Relaxed crystal structures

LiBa2WO6 (Fm-3m), relaxed in r2SCAN:
{"group": "Fm-3m", "cell": {"a": 8.186}, "sites": [["Ba", "8c", 0.25, 0.25, 0.25], ["Li", "4b", 0.5, 0.5, 0.5], ["W", "4a", 0, 0, 0], ["O", "24e", 0.2345, 0, 0]]}

Ba2AgWO6 (I4/m), relaxed in r2SCAN:
{"group": "I4/m", "cell": {"a": 5.696, "c": 8.979}, "sites": [["Ba", "4d", 0, 0.5, 0.25], ["Ag", "2a", 0, 0, 0], ["W", "2b", 0, 0, 0.5], ["O", "4e", 0, 0, 0.2869], ["O", "8h", 0.3086, 0.2215, 0]]}

Cu4TaW3O16 (P1), relaxed in r2SCAN:
{"group": "P1", "cell": {"a": 9.302, "b": 5.75, "c": 4.91, "alpha": 91.54, "beta": 91.96, "gamma": 84.73}, "sites": [["Cu", "1a", 0.2477, 0.66, 0.245], ["Cu", "1a", 0.7516, 0.6709, 0.2404], ["Cu", "1a", 0.2484, 0.3452, 0.7529], ["Cu", "1a", 0.7588, 0.3605, 0.7453], ["Ta", "1a", 0.0141, 0.1993, 0.2422], ["W", "1a", 0.5104, 0.1762, 0.2564], ["W", "1a", 0.4892, 0.8268, 0.7489], ["W", "1a", 0.9988, 0.8492, 0.7365], ["O", "1a", 0.1407, 0.3973, 0.4183], ["O", "1a", 0.6288, 0.36, 0.4251], ["O", "1a", 0.3744, 0.6349, 0.5762], ["O", "1a", 0.8787, 0.6666, 0.5628], ["O", "1a", 0.1177, 0.9005, 0.4209], ["O", "1a", 0.6073, 0.8833, 0.4283], ["O", "1a", 0.3919, 0.1175, 0.5742], ["O", "1a", 0.8969, 0.1388, 0.5667], ["O", "1a", 0.3698, 0.3807, 0.0932], ["O", "1a", 0.8691, 0.4104, 0.0785], ["O", "1a", 0.1363, 0.6339, 0.9017], ["O", "1a", 0.6324, 0.625, 0.9], ["O", "1a", 0.388, 0.8945, 0.0606], ["O", "1a", 0.8991, 0.9262, 0.0443], ["O", "1a", 0.1198, 0.1179, 0.9188], ["O", "1a", 0.607, 0.0943, 0.9477]]}

Ni4TaW3O16 (P2), relaxed in r2SCAN:
{"group": "P2", "cell": {"a": 9.118, "b": 5.619, "c": 4.928, "beta": 89.77}, "sites": [["Ta", "1a", 0, 0.1839, 0], ["W", "1b", 0, 0.8257, 0.5], ["W", "1c", 0.5, 0.18, 0], ["W", "1d", 0.5, 0.8209, 0.5], ["Ni", "2e", 0.2476, 0.6539, 0.0006], ["Ni", "2e", 0.2469, 0.3458, 0.4993], ["O", "2e", 0.137, 0.39, 0.1633], ["O", "2e", 0.3707, 0.6214, 0.3455], ["O", "2e", 0.37, 0.3781, 0.8419], ["O", "2e", 0.1299, 0.6217, 0.6589], ["O", "2e", 0.1119, 0.8887, 0.1813], ["O", "2e", 0.3899, 0.1105, 0.3192], ["O", "2e", 0.3889, 0.8882, 0.8212], ["O", "2e", 0.1132, 0.1086, 0.6704]]}

Cu4HfW3O16 (P1), relaxed in r2SCAN:
{"group": "P1", "cell": {"a": 9.262, "b": 5.679, "c": 4.945, "alpha": 90.78, "beta": 90.65, "gamma": 86.76}, "sites": [["Cu", "1a", 0.2477, 0.66, 0.245], ["Cu", "1a", 0.754, 0.6771, 0.2335], ["Cu", "1a", 0.2492, 0.3522, 0.7483], ["Cu", "1a", 0.7562, 0.359, 0.741], ["Hf", "1a", 0.0082, 0.2066, 0.2351], ["W", "1a", 0.5075, 0.1789, 0.2534], ["W", "1a", 0.4907, 0.8272, 0.7497], ["W", "1a", 1.001, 0.8504, 0.7287], ["O", "1a", 0.1482, 0.4163, 0.4204], ["O", "1a", 0.6284, 0.3651, 0.4177], ["O", "1a", 0.3731, 0.6268, 0.5868], ["O", "1a", 0.8804, 0.6588, 0.5584], ["O", "1a", 0.1236, 0.9011, 0.4211], ["O", "1a", 0.6064, 0.8852, 0.4254], ["O", "1a", 0.391, 0.1169, 0.5734], ["O", "1a", 0.8918, 0.1288, 0.5744], ["O", "1a", 0.3709, 0.3806, 0.0907], ["O", "1a", 0.8583, 0.419, 0.0644], ["O", "1a", 0.1346, 0.6291, 0.9082], ["O", "1a", 0.6294, 0.6284, 0.8943], ["O", "1a", 0.3856, 0.8874, 0.0658], ["O", "1a", 0.9017, 0.9145, 0.045], ["O", "1a", 0.1242, 0.122, 0.8952], ["O", "1a", 0.6057, 0.0988, 0.9424]]}

Ni4VW3O16 (P2), relaxed in r2SCAN:
{"group": "P2", "cell": {"a": 9.051, "b": 5.609, "c": 4.87, "beta": 89.74}, "sites": [["V", "1a", 0, 0.1864, 0], ["W", "1b", 0, 0.8321, 0.5], ["W", "1c", 0.5, 0.1804, 0], ["W", "1d", 0.5, 0.8169, 0.5], ["Ni", "2e", 0.2434, 0.6539, 0.0014], ["Ni", "2e", 0.2412, 0.3417, 0.4986], ["O", "2e", 0.1244, 0.3744, 0.1558], ["O", "2e", 0.3691, 0.6177, 0.3436], ["O", "2e", 0.3675, 0.3781, 0.8441], ["O", "2e", 0.1304, 0.6254, 0.6541], ["O", "2e", 0.1112, 0.894, 0.1775], ["O", "2e", 0.3882, 0.1092, 0.3214], ["O", "2e", 0.388, 0.8896, 0.8208], ["O", "2e", 0.1087, 0.119, 0.6771]]}

Ni3VW2O12 (P2/c), relaxed in r2SCAN:
{"group": "P2/c", "cell": {"a": 4.487, "b": 5.555, "c": 14.602, "beta": 89.86}, "sites": [["V", "2e", 0, 0.1895, 0.25], ["W", "4g", -0.0039, 0.1726, 0.5873], ["Ni", "2f", 0.5, 0.646, 0.25], ["Ni", "4g", 0.4991, 0.6576, 0.5842], ["O", "4g", 0.2573, 0.3757, 0.3013], ["O", "4g", 0.2653, 0.3825, 0.636], ["O", "4g", 0.2606, 0.3797, 0.9692], ["O", "4g", 0.23, 0.8836, 0.3082], ["O", "4g", 0.215, 0.8876, 0.6445], ["O", "4g", 0.2271, 0.8919, 0.9766]]}

MgNi2VW2O12 (P2/c), relaxed in r2SCAN:
{"group": "P2/c", "cell": {"a": 4.539, "b": 5.605, "c": 14.619, "beta": 90.12}, "sites": [["V", "2e", 0, 0.1844, 0.25], ["W", "4g", -0.0031, 0.177, 0.5864], ["Mg", "2f", 0.5, 0.657, 0.25], ["Ni", "4g", 0.4994, 0.6651, 0.5852], ["O", "4g", 0.251, 0.3651, 0.3018], ["O", "4g", 0.2615, 0.3841, 0.6333], ["O", "4g", 0.262, 0.3775, 0.9696], ["O", "4g", 0.2182, 0.8866, 0.3099], ["O", "4g", 0.2218, 0.8879, 0.6428], ["O", "4g", 0.2226, 0.8905, 0.9754]]}

Cu2Ni2VW3O16 (P2), relaxed in r2SCAN:
{"group": "P2", "cell": {"a": 9.065, "b": 5.57, "c": 4.902, "beta": 89.29}, "sites": [["V", "1a", 0, 0.1859, 0], ["W", "1b", 0, 0.8321, 0.5], ["W", "1c", 0.5, 0.1789, 0], ["W", "1d", 0.5, 0.8136, 0.5], ["Ni", "2e", 0.2428, 0.6528, -0.0008], ["Cu", "2e", 0.241, 0.3387, 0.4982], ["O", "2e", 0.1247, 0.376, 0.1451], ["O", "2e", 0.368, 0.6145, 0.3458], ["O", "2e", 0.3694, 0.3799, 0.8509], ["O", "2e", 0.1307, 0.6196, 0.6516], ["O", "2e", 0.1106, 0.8912, 0.1786], ["O", "2e", 0.3872, 0.1081, 0.3233], ["O", "2e", 0.3895, 0.8873, 0.8204], ["O", "2e", 0.1101, 0.1121, 0.6803]]}

Cu2Zn2VW3O16 (P2), relaxed in r2SCAN:
{"group": "P2", "cell": {"a": 9.153, "b": 5.603, "c": 4.913, "beta": 89.68}, "sites": [["V", "1a", 0, 0.1896, 0], ["W", "1b", 0, 0.8331, 0.5], ["W", "1c", 0.5, 0.1809, 0], ["W", "1d", 0.5, 0.8117, 0.5], ["Zn", "2e", 0.2409, 0.6737, -0.0019], ["Cu", "2e", 0.2415, 0.3364, 0.4981], ["O", "2e", 0.1235, 0.3745, 0.1485], ["O", "2e", 0.3695, 0.6107, 0.3508], ["O", "2e", 0.3699, 0.3762, 0.8475], ["O", "2e", 0.1297, 0.6196, 0.6442], ["O", "2e", 0.1076, 0.8985, 0.1823], ["O", "2e", 0.3869, 0.1057, 0.3199], ["O", "2e", 0.3923, 0.8884, 0.8173], ["O", "2e", 0.1118, 0.1128, 0.6817]]}

Ni3VW2O12 (P2/c), relaxed in r2SCAN:
{"group": "P2/c", "cell": {"a": 13.55, "b": 5.603, "c": 4.872, "beta": 89.84}, "sites": [["V", "2e", 0, 0.1785, 0.25], ["W", "4g", 0.3295, 0.1822, 0.2497], ["Ni", "4g", 0.1566, 0.656, 0.2499], ["Ni", "2f", 0.5, 0.6581, 0.25], ["O", "4g", 0.0826, 0.3702, 0.4031], ["O", "4g", 0.0716, 0.8836, 0.4221], ["O", "4g", 0.4182, 0.3797, 0.4049], ["O", "4g", 0.2422, 0.3814, 0.0915], ["O", "4g", 0.4047, 0.8917, 0.4304], ["O", "4g", 0.2548, 0.8902, 0.0702]]}

Ni4VW3O16 (P2), relaxed in r2SCAN:
{"group": "P2", "cell": {"a": 4.512, "b": 5.584, "c": 9.749, "beta": 89.94}, "sites": [["V", "1a", 0, 0.19, 0], ["W", "2e", 0.0026, 0.8255, 0.2427], ["W", "1b", 0, 0.1761, 0.5], ["Ni", "1c", 0.5, 0.6469, 0], ["Ni", "2e", 0.5019, 0.3425, 0.2468], ["Ni", "1d", 0.5, 0.657, 0.5], ["O", "2e", 0.257, 0.3751, 0.076], ["O", "2e", 0.2612, 0.3797, 0.5795], ["O", "2e", 0.2609, 0.6224, 0.3275], ["O", "2e", 0.2639, 0.6177, 0.8302], ["O", "2e", 0.23, 0.8841, 0.0873], ["O", "2e", 0.2218, 0.8917, 0.5913], ["O", "2e", 0.2284, 0.1102, 0.3396], ["O", "2e", 0.212, 0.112, 0.8416]]}

Ni4VW3O16 (C2), relaxed in r2SCAN:
{"group": "C2", "cell": {"a": 9.038, "b": 11.214, "c": 4.868, "beta": 90.08}, "sites": [["V", "2a", 0, 0.094, 0], ["W", "2b", 0, 0.915, 0.5], ["W", "2a", 0, 0.5902, 0], ["W", "2b", 0, 0.4106, 0.5], ["Ni", "4c", 0.2505, 0.3258, -0.0013], ["Ni", "4c", 0.2444, 0.1714, 0.4978], ["O", "4c", 0.128, 0.1901, 0.1502], ["O", "4c", 0.1319, 0.8111, 0.6605], ["O", "4c", 0.1152, 0.9418, 0.1775], ["O", "4c", 0.1057, 0.0567, 0.684], ["O", "4c", 0.131, 0.6887, 0.1609], ["O", "4c", 0.1308, 0.3109, 0.6612], ["O", "4c", 0.1123, 0.4456, 0.181], ["O", "4c", 0.1124, 0.5542, 0.6805]]}

Cu2Ni2VW3O16 (P1), relaxed in r2SCAN:
{"group": "P1", "cell": {"a": 9.066, "b": 5.573, "c": 4.906, "alpha": 89.9, "beta": 89.23, "gamma": 89.85}, "sites": [["V", "1a", 0.0043, 0.1845, -0.0098], ["W", "1a", -0.0034, 0.831, 0.4985], ["W", "1a", 0.5, 0.1789, 0.0071], ["W", "1a", 0.5003, 0.8137, 0.5034], ["Ni", "1a", 0.2428, 0.6601, 0.9983], ["Ni", "1a", 0.7569, 0.6447, -0.0003], ["Cu", "1a", 0.2415, 0.3411, 0.4982], ["Cu", "1a", 0.7591, 0.3345, 0.5025], ["O", "1a", 0.1187, 0.3846, 0.1261], ["O", "1a", 0.8712, 0.3702, 0.837], ["O", "1a", 0.367, 0.6163, 0.3527], ["O", "1a", 0.6306, 0.6138, 0.6604], ["O", "1a", 0.3762, 0.3922, 0.8704], ["O", "1a", 0.6359, 0.3698, 0.1671], ["O", "1a", 0.1314, 0.6239, 0.6465], ["O", "1a", 0.8701, 0.6155, 0.343], ["O", "1a", 0.1075, 0.896, 0.1698], ["O", "1a", 0.8857, 0.8865, 0.8128], ["O", "1a", 0.3862, 0.1081, 0.3271], ["O", "1a", 0.6118, 0.1082, 0.6808], ["O", "1a", 0.3898, 0.8938, 0.8273], ["O", "1a", 0.6114, 0.8826, 0.1867], ["O", "1a", 0.1113, 0.1126, 0.6768], ["O", "1a", 0.8911, 0.1106, 0.3169]]}

Ni4VW3O16 (P1), relaxed in r2SCAN:
{"group": "P1", "cell": {"a": 4.514, "b": 5.592, "c": 9.743, "alpha": 90.02, "beta": 90.06, "gamma": 88.8}, "sites": [["V", "1a", 0.0077, 0.1916, -0.0017], ["W", "1a", -0.0067, 0.8254, 0.243], ["W", "1a", 0.9879, 0.8278, 0.7569], ["W", "1a", 0.01, 0.1761, 0.5], ["Ni", "1a", 0.4981, 0.6487, 0.0015], ["Ni", "1a", 0.5028, 0.3411, 0.2465], ["Ni", "1a", 0.4987, 0.3454, 0.7538], ["Ni", "1a", 0.5, 0.6562, 0.4988], ["O", "1a", 0.2548, 0.3724, 0.0772], ["O", "1a", 0.7395, 0.3836, 0.926], ["O", "1a", 0.2607, 0.3812, 0.5795], ["O", "1a", 0.7398, 0.3769, 0.4197], ["O", "1a", 0.2599, 0.6201, 0.325], ["O", "1a", 0.7419, 0.6229, 0.6725], ["O", "1a", 0.2652, 0.6246, 0.833], ["O", "1a", 0.7329, 0.619, 0.1679], ["O", "1a", 0.2283, 0.8813, 0.0854], ["O", "1a", 0.7661, 0.8908, 0.9112], ["O", "1a", 0.2215, 0.8913, 0.5911], ["O", "1a", 0.778, 0.8908, 0.4075], ["O", "1a", 0.2304, 0.1063, 0.3401], ["O", "1a", 0.7736, 0.1125, 0.6605], ["O", "1a", 0.2104, 0.1167, 0.8425], ["O", "1a", 0.7901, 0.1119, 0.1586]]}
